Relaxed structures from a DFT study of atomic Cl adsorbed on α-cristobalite SiO2(101) with 2.4 OSiMe3 and 2.4 OH per nm²

They can include metastable forms and reference structures, such as a clean host or a free molecule. Learned potentials proposed many of the starting structures, and made any amorphous part.

A slab (C12ClH48O64Si36, net moment 1 μB), relaxed in r2SCAN+rVV10 with the first 40 atoms held:
161
Lattice="12.8567 0 0 -2.0524 12.6918 0 0 0 29" pbc="T T F"
H 7.08 2.814 5
H 3.353 5.987 5
H -0.375 9.16 5
H 8.755 12.333 5
H 1.73 0.184 5.474
H 10.859 3.357 5.474
H 7.132 6.53 5.474
H 3.405 9.703 5.474
O 5.86 1.102 6.332
O 2.133 4.275 6.332
O 11.262 7.448 6.332
O 7.535 10.621 6.332
Si 6.589 2.542 6.355
Si 2.862 5.715 6.355
Si -0.866 8.888 6.355
Si 8.264 12.061 6.355
Si 2.254 0.294 6.843
O 9.267 0.518 6.773
Si 11.383 3.467 6.843
O 5.539 3.691 6.773
Si 7.656 6.64 6.843
O 1.812 6.864 6.773
Si 3.929 9.813 6.843
O 10.941 10.037 6.773
O 0 2.816 6.898
O 9.129 5.989 6.898
O 5.402 9.162 6.898
O 1.675 12.335 6.898
Si 5.232 0.017 7.345
O 2.383 1.84 7.29
Si 1.505 3.19 7.345
O 11.512 5.013 7.29
Si 10.634 6.363 7.345
O 7.785 8.186 7.29
Si 6.907 9.536 7.345
O 4.058 11.358 7.29
O 7.806 2.577 7.414
O 4.078 5.75 7.414
O 0.351 8.923 7.414
O 9.48 12.096 7.414
Si 9.105 1.721 7.834
Si 1.648 8.069 7.839
Si 10.778 11.235 7.848
O 10.409 2.673 7.867
Si 5.378 4.891 7.85
O 6.68 5.848 7.865
O 2.957 9.017 7.865
O -0.775 12.191 7.865
O 5.266 0.655 8.827
O 1.511 3.805 8.849
O 10.673 7.001 8.827
O 6.938 10.15 8.847
O 8.904 1.092 9.303
O 5.205 4.295 9.34
O 1.426 7.496 9.327
O 10.585 10.622 9.327
O 2.057 11.469 10.233
Si 4.78 0.246 10.307
O 0.387 1.973 10.33
O 9.515 5.166 10.263
Si 10.203 6.628 10.325
O 5.823 8.288 10.302
Si 6.484 9.759 10.347
Si 1.067 3.436 10.362
O 3.604 6.945 10.703
O 11.076 0.545 10.754
Si 9.598 1.185 10.753
O 3.686 1.298 10.846
O 7.358 3.773 10.825
Si 5.854 4.357 10.823
Si 2.12 7.566 10.78
O 9.127 7.713 10.836
O -0.121 10.068 10.792
Si -1.609 10.699 10.801
O -0.004 4.499 10.941
O 5.378 10.815 10.889
O 9.718 2.715 11.249
O 6.045 0.299 11.309
Si 12.557 0.891 11.319
O 2.35 3.485 11.345
Si 8.874 4.098 11.293
O 11.474 6.677 11.314
Si 5.074 7.255 11.3
O 2.238 9.085 11.343
Si 1.37 10.45 11.293
O -1.463 12.234 11.285
O 5.903 5.877 11.373
O 7.72 9.835 11.38
O 8.662 0.343 11.764
Si 3.587 2.571 11.841
O 4.946 3.446 11.796
O 1.225 6.699 11.791
O 10.312 9.876 11.822
Si 5.266 12.138 11.805
Si -0.131 5.819 11.868
Si 8.987 8.948 11.872
O 8.946 4.71 12.786
O 5.005 7.841 12.814
O 1.404 11.083 12.789
O 12.558 1.375 12.857
H 0.99 11.943 12.92
H 4.518 8.659 12.951
H 11.916 2.002 13.214
O 3.353 2.028 13.338
O -0.348 5.465 13.423
O 8.773 8.43 13.366
O 5.067 11.75 13.366
H 7.457 2.177 13.492
H 9.328 4.141 13.47
H -0.031 8.574 13.488
H 11.134 8.26 13.878
H 5.822 1.773 13.996
H 6.346 9.822 14.078
H 3.805 5.001 14.186
H 6.804 6.176 14.179
C 6.867 1.751 14.307
C -0.705 8.196 14.261
H 7.846 12.176 14.256
H 0.858 3.611 14.389
H 2.224 6.867 14.538
Si 7.412 0.02 14.674
H 5.191 4.045 14.696
H 9.472 1.174 14.789
Si 3.13 2.699 14.849
Si -0.209 6.473 14.751
Si 8.06 8.192 14.837
Cl 10.401 2.693 14.857
C 4.143 4.262 14.916
C 9.293 0.03 14.979
H 8.29 5.723 15.013
C 7.47 6.441 15.002
C 6.63 9.373 15.029
H 0.798 2 15.097
C 1.317 2.96 15.135
H -0.624 8.875 15.114
H 6.988 2.404 15.175
C 1.552 6.558 15.343
H 5.749 8.87 15.433
H 1.913 5.612 15.742
H 10.525 5.666 15.75
H 6.909 10.175 15.715
H 3.337 0.468 15.896
H 4.099 4.733 15.901
H 6.91 6.338 15.937
H 3.458 11.844 15.93
H 9.665 9.642 16.027
H 7.578 12.52 15.995
C 3.724 1.468 16.113
H 1.145 3.395 16.123
C 11.57 5.715 16.064
H 1.624 7.306 16.138
H 4.809 1.41 16.17
H 10.153 7.956 16.194
C 9.294 8.623 16.165
C 4.519 11.969 16.157
H 11.903 4.693 16.263
H 4.935 10.995 16.408
H 11.615 6.271 17.004
H 4.612 12.627 17.023
H 3.355 1.752 17.103
H 8.802 8.577 17.141

A slab (C12ClH48O64Si36, net moment 1 μB), relaxed in r2SCAN+rVV10 with the first 40 atoms held:
161
Lattice="12.8567 0 0 -2.0524 12.6918 0 0 0 29" pbc="T T F"
H 7.08 2.814 5
H 3.353 5.987 5
H -0.375 9.16 5
H 8.755 12.333 5
H 1.73 0.184 5.474
H 10.859 3.357 5.474
H 7.132 6.53 5.474
H 3.405 9.703 5.474
O 5.86 1.102 6.332
O 2.133 4.275 6.332
O 11.262 7.448 6.332
O 7.535 10.621 6.332
Si 6.589 2.542 6.355
Si 2.862 5.715 6.355
Si -0.866 8.888 6.355
Si 8.264 12.061 6.355
Si 2.254 0.294 6.843
O 9.267 0.518 6.773
Si 11.383 3.467 6.843
O 5.539 3.691 6.773
Si 7.656 6.64 6.843
O 1.812 6.864 6.773
Si 3.929 9.813 6.843
O 10.941 10.037 6.773
O 0 2.816 6.898
O 9.129 5.989 6.898
O 5.402 9.162 6.898
O 1.675 12.335 6.898
Si 5.232 0.017 7.345
O 2.383 1.84 7.29
Si 1.505 3.19 7.345
O 11.512 5.013 7.29
Si 10.634 6.363 7.345
O 7.785 8.186 7.29
Si 6.907 9.536 7.345
O 4.058 11.358 7.29
O 7.806 2.577 7.414
O 4.078 5.75 7.414
O 0.351 8.923 7.414
O 9.48 12.096 7.414
Si 9.104 1.723 7.834
Si 5.377 4.891 7.844
Si 1.65 8.067 7.837
O 10.41 2.673 7.866
O 6.68 5.846 7.866
O 2.954 9.019 7.867
Si 10.779 11.235 7.856
O -0.775 12.193 7.864
O 5.259 0.636 8.835
O 1.529 3.814 8.842
O 10.669 7.014 8.823
O 6.929 10.155 8.845
O 8.88 1.135 9.314
O 5.187 4.28 9.324
O 1.455 7.447 9.312
O 10.604 10.641 9.348
O 9.517 5.148 10.223
Si 4.779 0.296 10.339
O 0.427 1.97 10.327
Si 10.178 6.621 10.305
O 5.753 8.334 10.291
Si 6.443 9.792 10.345
O 2.003 11.544 10.327
Si 1.087 3.442 10.351
O 11.069 0.593 10.689
Si 9.585 1.213 10.76
O 3.727 1.415 10.825
O 7.35 3.742 10.783
Si 5.864 4.376 10.788
O 3.604 6.902 10.794
Si 2.132 7.559 10.771
O 9.085 7.677 10.839
Si -1.632 10.712 10.845
O -0.014 4.503 10.895
O -0.135 10.105 10.872
O 5.371 10.875 10.88
O 6.053 0.35 11.325
Si 12.529 0.924 11.309
O 9.72 2.741 11.29
Si 8.851 4.101 11.266
O 6.006 5.917 11.261
O 11.441 6.671 11.312
Si 5.099 7.256 11.304
O 2.251 9.092 11.256
Si 1.376 10.456 11.345
O 2.341 3.544 11.36
O 7.689 9.822 11.373
O -1.553 12.238 11.373
O 8.671 0.367 11.771
O 4.937 3.566 11.824
Si -0.141 5.823 11.812
O 1.192 6.732 11.791
O 10.283 9.834 11.823
Si 5.263 12.174 11.838
Si 3.601 2.65 11.854
Si 8.944 8.93 11.862
O 12.43 1.514 12.819
O 8.916 4.698 12.776
O 5.152 7.771 12.833
H 11.997 2.365 12.932
O 1.422 11.037 12.853
H 8.37 5.465 12.973
H 4.411 8.22 13.262
O 8.713 8.369 13.348
O 3.372 2.128 13.351
O -0.357 5.424 13.37
O 5.075 11.787 13.388
H -0.219 8.495 13.486
H 1.814 10.468 13.529
H 7.522 2.245 13.59
H 10.958 8.209 13.929
H 5.879 1.789 14.041
H 6.213 9.776 14.126
H 6.68 6.155 14.155
H 3.878 5.025 14.305
C -0.872 8.119 14.279
C 6.919 1.775 14.371
H 0.893 3.652 14.4
H 9.787 0.98 14.489
H 7.806 11.918 14.49
Si 7.51 0.039 14.711
Si -0.39 6.388 14.702
H 1.73 7.397 14.822
Si 7.979 8.162 14.82
Cl 2.89 8.862 14.832
Si 3.141 2.706 14.883
H 5.206 4.041 14.888
C 9.367 0.084 14.952
C 4.15 4.271 15.048
H 8.161 5.659 15.017
C 7.368 6.407 14.966
H 0.79 2.037 15.094
H -0.747 8.778 15.142
C 6.578 9.352 15.059
C 1.323 2.989 15.152
H 7.006 2.4 15.265
H 2.023 5.679 15.355
H 10.402 5.417 15.544
C 1.345 6.52 15.463
H 5.736 8.848 15.539
H 6.894 10.17 15.707
H 3.314 0.44 15.817
H 6.792 6.322 15.892
H 3.503 11.85 15.921
H 9.638 0.096 16.011
H 4.057 4.722 16.04
C 11.414 5.491 15.954
C 3.704 1.421 16.099
H 1.147 3.42 16.142
H 11.797 4.48 16.101
H 9.653 9.507 16.051
H 4.788 1.349 16.161
H 10.03 7.79 16.226
C 9.217 8.512 16.171
C 4.559 11.986 16.162
H 4.962 11.011 16.433
H 1.305 6.851 16.5
H 11.376 6.002 16.916
H 4.621 12.635 17.039
H 3.326 1.655 17.098
H 8.692 8.497 17.131

A slab (C12ClH48O64Si36, net moment 1 μB), relaxed in r2SCAN+rVV10 with the first 40 atoms held:
161
Lattice="12.8567 0 0 -2.0524 12.6918 0 0 0 29" pbc="T T F"
H 7.08 2.814 5
H 3.353 5.987 5
H -0.375 9.16 5
H 8.755 12.333 5
H 1.73 0.184 5.474
H 10.859 3.357 5.474
H 7.132 6.53 5.474
H 3.405 9.703 5.474
O 5.86 1.102 6.332
O 2.133 4.275 6.332
O 11.262 7.448 6.332
O 7.535 10.621 6.332
Si 6.589 2.542 6.355
Si 2.862 5.715 6.355
Si -0.866 8.888 6.355
Si 8.264 12.061 6.355
Si 2.254 0.294 6.843
O 9.267 0.518 6.773
Si 11.383 3.467 6.843
O 5.539 3.691 6.773
Si 7.656 6.64 6.843
O 1.812 6.864 6.773
Si 3.929 9.813 6.843
O 10.941 10.037 6.773
O 0 2.816 6.898
O 9.129 5.989 6.898
O 5.402 9.162 6.898
O 1.675 12.335 6.898
Si 5.232 0.017 7.345
O 2.383 1.84 7.29
Si 1.505 3.19 7.345
O 11.512 5.013 7.29
Si 10.634 6.363 7.345
O 7.785 8.186 7.29
Si 6.907 9.536 7.345
O 4.058 11.358 7.29
O 7.806 2.577 7.414
O 4.078 5.75 7.414
O 0.351 8.923 7.414
O 9.48 12.096 7.414
Si 9.104 1.722 7.832
Si 5.377 4.891 7.847
Si 1.648 8.068 7.841
O 10.41 2.671 7.867
O 6.681 5.845 7.866
O 2.957 9.016 7.865
Si 10.778 11.235 7.854
O -0.774 12.19 7.865
O 5.278 0.638 8.835
O 1.532 3.803 8.848
O 10.674 6.998 8.829
O 6.931 10.151 8.847
O 8.879 1.115 9.303
O 5.185 4.294 9.334
O 1.431 7.486 9.326
O 10.59 10.64 9.344
O 9.594 5.087 10.235
O 2.12 11.416 10.243
Si 4.832 0.198 10.32
O 0.479 1.9 10.295
Si 10.244 6.566 10.323
O 5.868 8.237 10.272
Si 6.507 9.719 10.345
Si 1.122 3.381 10.355
O 11.097 0.566 10.641
Si 9.607 1.165 10.738
O 7.373 3.763 10.748
O 3.628 6.934 10.679
Si 5.862 4.327 10.802
Si 2.133 7.529 10.777
O -0.107 10.101 10.79
Si -1.616 10.677 10.827
O 3.728 1.231 10.879
O 9.14 7.592 10.894
O 5.4 10.738 10.945
O 0.021 4.398 10.962
O 6.107 0.253 11.308
Si 12.549 0.887 11.284
O 9.704 2.678 11.302
O 2.405 3.435 11.334
Si 8.876 4.065 11.265
O 11.528 6.61 11.294
Si 5.098 7.229 11.28
O 7.77 9.774 11.343
Si 1.391 10.427 11.306
O 5.916 5.839 11.384
O 2.216 9.036 11.37
O -1.542 12.193 11.394
O 8.725 0.264 11.736
O 4.995 3.392 11.786
O 1.271 6.608 11.771
O 10.347 9.768 11.814
Si 5.316 12.087 11.835
Si 3.634 2.519 11.853
Si -0.09 5.741 11.864
Si 9.002 8.872 11.88
O 12.434 1.486 12.786
O 8.925 4.626 12.783
O 5.043 7.827 12.788
O 1.435 11.059 12.799
H 12.083 2.374 12.905
H 4.613 8.677 12.924
H 1.071 11.94 12.936
H 8.402 5.398 13.021
O 3.403 1.994 13.354
O -0.316 5.368 13.409
O 8.735 8.367 13.372
O 5.133 11.737 13.4
H -0.036 8.441 13.542
H 7.699 2.293 13.684
H 11.113 8.144 13.875
H 5.99 1.871 14.029
H 9.915 0.483 14.188
H 3.783 4.966 14.175
H 6.753 6.114 14.163
H 6.399 9.892 14.216
C 7.027 1.714 14.319
C -0.741 8.064 14.29
H 0.891 3.555 14.406
H 5.189 4.051 14.729
H 2.159 6.774 14.707
Si 5.516 12.645 14.74
Si -0.271 6.331 14.778
Si 3.163 2.658 14.87
C 4.132 4.248 14.922
Si 8.024 8.12 14.851
C 9.397 0.046 15.044
H 0.838 1.901 15.018
H 8.237 5.61 15.023
C 7.445 6.359 14.975
C 1.337 2.867 15.124
H -0.678 8.737 15.149
C 6.556 9.242 15.076
H 5.644 8.663 15.226
H 7.792 11.765 15.247
H 7.166 2.174 15.419
C 1.455 6.423 15.465
H 10.414 5.458 15.589
H 3.401 0.444 15.941
H 9.58 0.691 15.909
H 4.07 4.729 15.901
H 1.817 5.473 15.852
H 6.872 6.245 15.9
H 3.497 11.84 15.88
C 11.432 5.505 15.978
H 6.704 9.871 15.954
C 3.783 1.449 16.134
H 1.132 3.243 16.13
H 11.761 4.476 16.147
H 9.638 9.545 16.062
H 4.87 1.406 16.182
H 10.122 7.851 16.177
C 9.266 8.523 16.175
C 4.542 11.976 16.163
H 1.471 7.147 16.286
H 4.929 11.007 16.477
Cl 7.35 3.09 16.822
H 11.407 6.008 16.947
H 4.582 12.653 17.018
H 3.432 1.749 17.125
H 8.782 8.451 17.152

A slab (C12ClH48O64Si36, net moment 1 μB), relaxed in r2SCAN+rVV10 with the first 40 atoms held:
161
Lattice="12.8567 0 0 -2.0524 12.6918 0 0 0 29" pbc="T T F"
H 7.08 2.814 5
H 3.353 5.987 5
H -0.375 9.16 5
H 8.755 12.333 5
H 1.73 0.184 5.474
H 10.859 3.357 5.474
H 7.132 6.53 5.474
H 3.405 9.703 5.474
O 5.86 1.102 6.332
O 2.133 4.275 6.332
O 11.262 7.448 6.332
O 7.535 10.621 6.332
Si 6.589 2.542 6.355
Si 2.862 5.715 6.355
Si -0.866 8.888 6.355
Si 8.264 12.061 6.355
Si 2.254 0.294 6.843
O 9.267 0.518 6.773
Si 11.383 3.467 6.843
O 5.539 3.691 6.773
Si 7.656 6.64 6.843
O 1.812 6.864 6.773
Si 3.929 9.813 6.843
O 10.941 10.037 6.773
O 0 2.816 6.898
O 9.129 5.989 6.898
O 5.402 9.162 6.898
O 1.675 12.335 6.898
Si 5.232 0.017 7.345
O 2.383 1.84 7.29
Si 1.505 3.19 7.345
O 11.512 5.013 7.29
Si 10.634 6.363 7.345
O 7.785 8.186 7.29
Si 6.907 9.536 7.345
O 4.058 11.358 7.29
O 7.806 2.577 7.414
O 4.078 5.75 7.414
O 0.351 8.923 7.414
O 9.48 12.096 7.414
Si 9.106 1.721 7.841
Si 5.375 4.892 7.844
Si 1.648 8.07 7.835
O 10.41 2.674 7.866
O 6.682 5.843 7.866
O 2.958 9.016 7.865
Si 10.777 11.234 7.852
O -0.775 12.19 7.865
O 5.279 0.642 8.835
O 10.681 6.999 8.828
O 6.96 10.151 8.842
O 1.498 3.79 8.86
O 8.912 1.123 9.324
O 5.158 4.297 9.327
O 1.425 7.489 9.318
O 10.582 10.622 9.334
O 9.622 5.077 10.238
O 5.893 8.217 10.241
O 2.079 11.418 10.195
Si 4.81 0.19 10.31
Si 10.256 6.564 10.322
Si 6.52 9.702 10.328
O 0.454 1.913 10.354
Si 1.107 3.389 10.383
O 3.641 6.941 10.637
O 7.368 3.775 10.676
O 11.081 0.587 10.769
Si 9.583 1.171 10.791
Si 5.857 4.325 10.782
Si 2.151 7.543 10.754
O -0.115 10.06 10.781
Si -1.616 10.663 10.812
O 3.715 1.224 10.883
O 9.141 7.584 10.888
O 5.392 10.721 10.884
O 0.035 4.418 11.027
O 6.072 0.206 11.317
O 2.421 3.447 11.325
Si 8.847 4.084 11.256
O 11.536 6.627 11.297
Si 5.106 7.227 11.253
O 2.239 9.053 11.341
Si 1.382 10.424 11.273
O -1.507 12.183 11.348
Si 12.565 0.875 11.352
O 9.64 2.682 11.37
O 5.908 5.831 11.379
O 7.759 9.758 11.355
O 8.676 0.25 11.752
Si 3.639 2.522 11.846
O 5.013 3.374 11.772
O 1.295 6.633 11.758
O 10.336 9.774 11.809
Si 5.291 12.037 11.812
Si -0.073 5.785 11.888
Si 9.001 8.863 11.879
O 8.808 4.71 12.751
O 5.031 7.84 12.752
O 1.43 11.08 12.759
O 12.576 1.4 12.878
H 8.424 5.583 12.871
H 4.66 8.719 12.875
H 0.997 11.93 12.887
H 11.89 1.986 13.23
H 0.085 8.632 13.282
O 3.414 2.019 13.356
O 8.742 8.324 13.361
O 5.094 11.583 13.352
O -0.279 5.546 13.469
H 7.625 1.929 13.681
H 11.299 8.359 13.85
H 5.918 1.634 14.004
C -0.509 8.321 14.143
H 4.065 4.964 14.183
H 2.446 6.915 14.226
H 11.145 3.85 14.323
C 6.924 1.526 14.415
H 9.661 2.723 14.446
H 1.03 3.747 14.366
H 6.364 9.719 14.458
C 10.673 2.966 14.727
H 5.384 3.922 14.71
Si 0.026 6.634 14.71
Si 5.246 12.438 14.749
H 7.269 5.921 14.826
Si 3.242 2.713 14.863
C 4.352 4.211 14.921
Si 8.245 8.186 14.939
H -0.349 9.068 14.925
H 0.882 2.154 15.098
C 1.446 3.088 15.129
H 9.011 5.788 15.091
C 1.842 6.705 15.11
H 5.779 8.178 15.09
C 6.561 8.932 15.186
H 7.003 2.133 15.319
C 8.124 6.37 15.341
Cl 7.229 12.358 15.357
H 11.16 2.393 15.503
H 2.205 5.782 15.56
H 9.656 10.075 15.673
H 3.161 11.575 15.671
H 2.014 7.513 15.828
H 4.331 4.689 15.903
H 3.24 0.506 15.974
C 9.477 9.057 16.029
C 4.198 11.597 16.013
C 3.745 1.461 16.143
H 1.288 3.55 16.107
H 10.871 6.035 16.058
H 10.435 8.543 16.08
H 4.533 10.568 16.145
H 4.817 1.28 16.171
C -0.906 6.041 16.206
H 6.505 9.377 16.181
H 7.941 6.252 16.414
H -0.604 5.027 16.476
H 9.078 9.128 17.044
H 4.235 12.1 16.98
H 3.444 1.815 17.133
H -0.69 6.691 17.059

A slab (C12ClH48O64Si36, net moment 1 μB), relaxed in r2SCAN+rVV10 with the first 40 atoms held:
161
Lattice="12.8567 0 0 -2.0524 12.6918 0 0 0 29" pbc="T T F"
H 7.08 2.81 5
H 3.35 5.99 5
H -0.38 9.16 5
H 8.76 12.33 5
H 1.73 0.18 5.47
H 10.86 3.36 5.47
H 7.13 6.53 5.47
H 3.4 9.7 5.47
O 5.86 1.1 6.33
O 2.13 4.28 6.33
O 11.26 7.45 6.33
O 7.54 10.62 6.33
Si 6.59 2.54 6.36
Si 2.86 5.72 6.36
Si -0.87 8.89 6.36
Si 8.26 12.06 6.36
Si 2.25 0.29 6.84
O 9.27 0.52 6.77
Si 11.38 3.47 6.84
O 5.54 3.69 6.77
Si 7.66 6.64 6.84
O 1.81 6.86 6.77
Si 3.93 9.81 6.84
O 10.94 10.04 6.77
O 0 2.82 6.9
O 9.13 5.99 6.9
O 5.4 9.16 6.9
O 1.68 12.34 6.9
Si 5.23 0.02 7.34
O 2.38 1.84 7.29
Si 1.5 3.19 7.34
O 11.51 5.01 7.29
Si 10.63 6.36 7.34
O 7.78 8.19 7.29
Si 6.91 9.54 7.34
O 4.06 11.36 7.29
O 7.81 2.58 7.41
O 4.08 5.75 7.41
O 0.35 8.92 7.41
O 9.48 12.1 7.41
Si 9.105 1.723 7.832
Si 5.379 4.891 7.844
Si 1.648 8.066 7.837
O 10.411 2.672 7.864
O 6.685 5.844 7.861
O 2.956 9.013 7.861
Si 10.774 11.236 7.852
O -0.774 12.187 7.864
O 5.278 0.642 8.83
O 1.526 3.805 8.844
O 10.675 6.998 8.823
O 6.935 10.154 8.844
O 8.876 1.124 9.306
O 5.187 4.295 9.332
O 1.432 7.484 9.323
O 10.58 10.641 9.341
O 9.57 5.09 10.217
O 2.098 11.434 10.243
Si 4.824 0.212 10.315
O 0.46 1.905 10.291
Si 1.107 3.383 10.347
Si 10.22 6.569 10.308
O 5.842 8.256 10.271
Si 6.492 9.735 10.342
O 11.081 0.572 10.653
Si 9.591 1.175 10.748
O 3.618 6.939 10.705
O 7.359 3.763 10.771
Si 5.851 4.336 10.806
Si 2.126 7.543 10.778
O -0.121 10.101 10.79
Si -1.628 10.679 10.825
O 3.718 1.252 10.86
O 0.005 4.411 10.945
O 9.118 7.604 10.865
O 5.393 10.766 10.928
O 6.089 0.263 11.312
Si 12.537 0.89 11.286
O 9.7 2.692 11.307
O 2.381 3.446 11.335
Si 8.866 4.075 11.268
O 11.497 6.614 11.294
Si 5.095 7.242 11.289
Si 1.377 10.441 11.304
O 5.916 5.853 11.372
O 2.202 9.049 11.365
O 7.749 9.775 11.353
O -1.553 12.196 11.39
O 8.705 0.284 11.743
Si 3.615 2.53 11.846
O 4.966 3.417 11.788
Si -0.108 5.754 11.835
O 1.246 6.63 11.77
O 10.331 9.768 11.809
Si 5.299 12.097 11.848
Si 8.986 8.871 11.869
O 12.438 1.492 12.788
O 8.939 4.674 12.772
O 5.063 7.821 12.801
O 1.409 11.065 12.8
H 12.026 2.353 12.907
H 1.085 11.961 12.936
H 8.405 5.445 12.989
H 4.657 8.674 12.98
O 3.365 1.991 13.339
O -0.332 5.387 13.394
O 8.746 8.329 13.356
O 5.12 11.729 13.399
H -0.046 8.471 13.516
H 7.566 2.172 13.611
H 11.104 8.18 13.864
H 5.894 1.738 13.964
H 3.776 4.968 14.151
H 6.731 6.118 14.188
H 6.458 9.943 14.204
H 9.826 0.55 14.272
C -0.746 8.098 14.269
C 6.911 1.716 14.358
H 0.88 3.58 14.399
H 2.102 6.862 14.6
H 5.175 4.035 14.67
Si -0.303 6.36 14.733
Si 5.421 12.673 14.749
Si 8.027 8.123 14.84
Si 3.148 2.663 14.854
C 4.126 4.245 14.894
H 0.81 1.943 15.046
C 7.426 6.367 14.997
C 9.303 0.068 15.101
C 1.326 2.902 15.127
H 8.21 5.611 15.05
H -0.671 8.76 15.135
C 6.588 9.273 15.052
H 6.948 2.353 15.247
H 5.662 8.711 15.184
H 7.715 11.79 15.272
C 1.473 6.486 15.409
H 10.453 5.471 15.636
H 1.845 5.541 15.794
H 3.408 11.778 15.844
H 4.088 4.739 15.867
H 6.842 6.294 15.92
H 6.734 9.885 15.943
H 3.32 0.464 15.968
H 9.473 0.679 15.993
C 11.483 5.525 15.996
H 9.666 9.533 16.035
H 4.834 1.356 16.136
C 3.751 1.455 16.128
H 1.143 3.299 16.129
C 4.454 11.897 16.132
H 11.832 4.503 16.156
H 1.366 7.228 16.209
H 10.127 7.835 16.176
C 9.281 8.518 16.159
H 4.835 10.905 16.377
Cl 3.669 7.582 16.635
H 11.491 6.044 16.956
H 4.486 12.505 17.04
H 3.44 1.789 17.121
H 8.791 8.468 17.136

A slab (C12ClH48O64Si36, net moment 1 μB), relaxed in r2SCAN+rVV10 with the first 40 atoms held:
161
Lattice="12.8567 0 0 -2.0524 12.6918 0 0 0 29" pbc="T T F"
H 7.08 2.814 5
H 3.353 5.987 5
H -0.375 9.16 5
H 8.755 12.333 5
H 1.73 0.184 5.474
H 10.859 3.357 5.474
H 7.132 6.53 5.474
H 3.405 9.703 5.474
O 5.86 1.102 6.332
O 2.133 4.275 6.332
O 11.262 7.448 6.332
O 7.535 10.621 6.332
Si 6.589 2.542 6.355
Si 2.862 5.715 6.355
Si -0.866 8.888 6.355
Si 8.264 12.061 6.355
Si 2.254 0.294 6.843
O 9.267 0.518 6.773
Si 11.383 3.467 6.843
O 5.539 3.691 6.773
Si 7.656 6.64 6.843
O 1.812 6.864 6.773
Si 3.929 9.813 6.843
O 10.941 10.037 6.773
O 0 2.816 6.898
O 9.129 5.989 6.898
O 5.402 9.162 6.898
O 1.675 12.335 6.898
Si 5.232 0.017 7.345
O 2.383 1.84 7.29
Si 1.505 3.19 7.345
O 11.512 5.013 7.29
Si 10.634 6.363 7.345
O 7.785 8.186 7.29
Si 6.907 9.536 7.345
O 4.058 11.358 7.29
O 7.806 2.577 7.414
O 4.078 5.75 7.414
O 0.351 8.923 7.414
O 9.48 12.096 7.414
Si 9.104 1.723 7.834
Si 5.376 4.892 7.847
Si 1.648 8.067 7.838
O 10.411 2.672 7.866
O 6.681 5.846 7.866
O 2.956 9.016 7.866
Si 10.779 11.235 7.853
O -0.774 12.191 7.866
O 5.26 0.626 8.84
O 1.532 3.814 8.842
O 10.68 7.002 8.827
O 6.93 10.152 8.848
O 8.883 1.129 9.311
O 5.184 4.296 9.334
O 1.426 7.466 9.314
O 10.598 10.633 9.342
O 9.562 5.108 10.223
Si 4.8 0.224 10.335
O 0.459 1.924 10.282
Si 1.103 3.404 10.346
Si 10.226 6.581 10.316
O 5.814 8.267 10.267
Si 6.477 9.738 10.343
O 2.082 11.444 10.294
O 11.083 0.589 10.675
O 3.613 6.899 10.69
Si 9.592 1.19 10.756
O 7.359 3.761 10.764
Si 5.855 4.344 10.804
Si 2.128 7.526 10.764
Si -1.629 10.688 10.832
O 3.716 1.291 10.863
O -0.001 4.433 10.929
O 9.125 7.625 10.864
O -0.128 10.091 10.855
O 5.381 10.777 10.927
O 6.082 0.285 11.316
Si 12.548 0.909 11.283
O 9.695 2.705 11.316
O 2.374 3.472 11.339
Si 8.861 4.088 11.268
O 11.491 6.622 11.312
Si 5.081 7.234 11.276
O 2.243 9.043 11.311
Si 1.383 10.418 11.338
O 5.934 5.865 11.363
O 7.726 9.774 11.361
O -1.545 12.213 11.372
O 8.698 0.295 11.744
O 4.965 3.446 11.8
O 1.239 6.645 11.772
O 10.307 9.804 11.821
Si 5.292 12.116 11.829
Si 3.609 2.562 11.855
Si -0.11 5.758 11.853
Si 8.976 8.885 11.873
O 12.486 1.509 12.789
O 8.914 4.685 12.774
O 5.026 7.82 12.79
O 1.466 11.003 12.844
H 12.007 2.329 12.944
H 4.603 8.672 12.932
H 8.439 5.502 12.958
H 0.682 11.392 13.259
O 3.371 2.058 13.359
O -0.317 5.369 13.399
O 8.736 8.339 13.358
O 5.104 11.749 13.393
H -0.038 8.463 13.548
H 7.683 2.171 13.618
H 5.981 1.822 13.95
H 11.111 8.141 13.871
H -1.603 10.813 14.078
H 3.824 5.01 14.226
H 6.737 6.117 14.243
H 6.382 9.861 14.161
H -1.249 12.641 14.206
C -0.742 8.067 14.286
C 6.993 1.75 14.353
H 0.889 3.596 14.445
H 2.167 6.811 14.644
C -1.084 11.633 14.556
H 5.21 4.051 14.737
Si 5.381 12.683 14.721
Si -0.252 6.337 14.76
Si 8.031 8.14 14.847
Si 3.165 2.698 14.878
C 4.163 4.27 14.956
H 8.26 5.631 15.033
C 7.461 6.375 15.023
C 6.565 9.262 15.052
Cl 7.418 12.68 15.136
H 0.829 1.982 15.15
C 1.35 2.941 15.185
H -0.689 8.72 15.161
H 7.059 2.368 15.252
H 5.66 8.689 15.265
C 1.483 6.463 15.422
H -0.531 11.448 15.466
H 10.446 5.484 15.603
H 1.87 5.53 15.823
H 3.418 0.464 15.895
H 4.117 4.737 15.943
H 6.748 9.952 15.875
H 3.425 11.802 15.877
C 11.468 5.523 15.985
H 6.929 6.285 15.975
H 9.65 9.588 16.016
C 3.79 1.465 16.122
C 4.479 11.918 16.138
H 4.877 1.422 16.158
H 1.185 3.37 16.176
H 11.79 4.494 16.16
H 1.499 7.205 16.226
H 10.132 7.894 16.181
C 9.279 8.569 16.158
H 4.88 10.932 16.365
H 11.455 6.04 16.947
H 4.547 12.534 17.036
H 3.434 1.73 17.121
H 8.792 8.53 17.137
